Relaxed crystal structures

CoO (Ama2), relaxed in r2SCAN+U:
{"group": "Ama2", "cell": {"a": 5.296, "b": 5.064, "c": 2.885}, "sites": [["Co", "4b", 0.25, 0.1732, 0], ["O", "4a", 0, 0, 0.4811]]}

CoO (C2/m), relaxed in r2SCAN+U:
{"group": "C2/m", "cell": {"a": 5.197, "b": 2.988, "c": 22.464, "beta": 90}, "sites": [["Co", "2a", 0, 0, 0], ["Co", "4i", 0.0125, 0, 0.6678], ["Co", "4i", 0.3331, 0, 0.2193], ["Co", "4i", 0.3332, 0, 0.4452], ["Co", "4i", 0.3334, 0, 0.8903], ["O", "2c", 0, 0, 0.5], ["O", "4i", 0.0001, 0, 0.8355], ["O", "4i", 0.3333, 0, 0.0548], ["O", "4i", 0.333, 0, 0.6095], ["O", "4i", 0.333, 0, 0.726]]}
